Relaxed structures: BaMgAsF

The outermost plane of As on both faces of a (100) film of BaMgAsF was replaced by P, Sb or Bi. The film has 20 atoms in its cell. They relaxed, at the in-plane lattice that an earlier step gave it.

A (100) film of BaMgAsF, about 11 Å thick (on the ordered crystal's own axes), relaxed in PBEsol:
20
Lattice="4.3642 0 0 0 9.4664 0 0 0 21.7284" pbc="T T F"
As 0 1.475 6.48
Mg 2.182 0.22 6.564
F 2.182 4.974 6.583
Ba 0 6.145 6.716
Ba 2.182 3.197 8.626
As 2.182 7.851 8.644
F 0 4.666 8.699
Mg 0 9.458 8.653
As 0 1.495 10.864
F 2.182 4.66 10.864
Ba 0 6.131 10.864
Mg 2.182 9.423 10.864
F 0 4.666 13.03
Ba 2.182 3.197 13.102
As 2.182 7.851 13.084
Mg 0 9.458 13.076
Ba 0 6.145 15.012
F 2.182 4.974 15.146
Mg 2.182 0.22 15.164
As 0 1.475 15.248

A (100) film of BaMgAsF, about 11 Å thick (on the ordered crystal's own axes), with P for the outermost As, relaxed in PBEsol:
20
Lattice="4.3642 0 0 0 9.4664 0 0 0 21.7681" pbc="T T F"
Mg 2.182 0.287 6.598
P 0 1.42 6.609
F 2.182 4.977 6.594
Ba 0 6.156 6.745
Ba 2.182 3.19 8.635
F 0 4.663 8.714
As 2.182 7.855 8.658
Mg 0 9.448 8.682
As 0 1.494 10.884
F 2.182 4.652 10.884
Ba 0 6.122 10.884
Mg 2.182 9.423 10.884
Ba 2.182 3.19 13.133
F 0 4.663 13.054
As 2.182 7.855 13.11
Mg 0 9.448 13.086
Ba 0 6.156 15.023
Mg 2.182 0.287 15.17
P 0 1.42 15.159
F 2.182 4.977 15.174

A (100) film of BaMgAsF, about 11 Å thick (on the ordered crystal's own axes), with Sb for the outermost As, relaxed in PBEsol:
20
Lattice="4.3642 0 0 0 9.4664 0 0 0 21.7681" pbc="T T F"
Sb 0 1.585 6.241
Mg 2.182 0.08 6.56
F 2.182 4.965 6.629
Ba 0 6.11 6.71
Mg 0 0.012 8.648
Ba 2.182 3.215 8.675
F 0 4.679 8.734
As 2.182 7.845 8.674
As 0 1.495 10.884
F 2.182 4.689 10.884
Ba 0 6.158 10.884
Mg 2.182 9.425 10.884
F 0 4.679 13.034
Mg 0 0.012 13.12
Ba 2.182 3.215 13.093
As 2.182 7.845 13.094
F 2.182 4.965 15.139
Ba 0 6.11 15.058
Mg 2.182 0.08 15.208
Sb 0 1.585 15.528

A (100) film of BaMgAsF, about 11 Å thick (on the ordered crystal's own axes), with Bi for the outermost As, relaxed in PBEsol:
20
Lattice="4.3642 0 0 0 9.4664 0 0 0 21.7681" pbc="T T F"
Bi 0 1.592 6.111
Mg 2.182 0.023 6.56
F 2.182 4.97 6.628
Ba 0 6.13 6.71
Mg 0 0.023 8.638
Ba 2.182 3.223 8.68
F 0 4.68 8.727
As 2.182 7.84 8.694
As 0 1.504 10.884
F 2.182 4.689 10.884
Ba 0 6.162 10.884
Mg 2.182 9.43 10.884
F 0 4.68 13.041
Mg 0 0.023 13.13
Ba 2.182 3.223 13.088
As 2.182 7.84 13.074
F 2.182 4.97 15.14
Ba 0 6.13 15.058
Mg 2.182 0.023 15.209
Bi 0 1.592 15.657
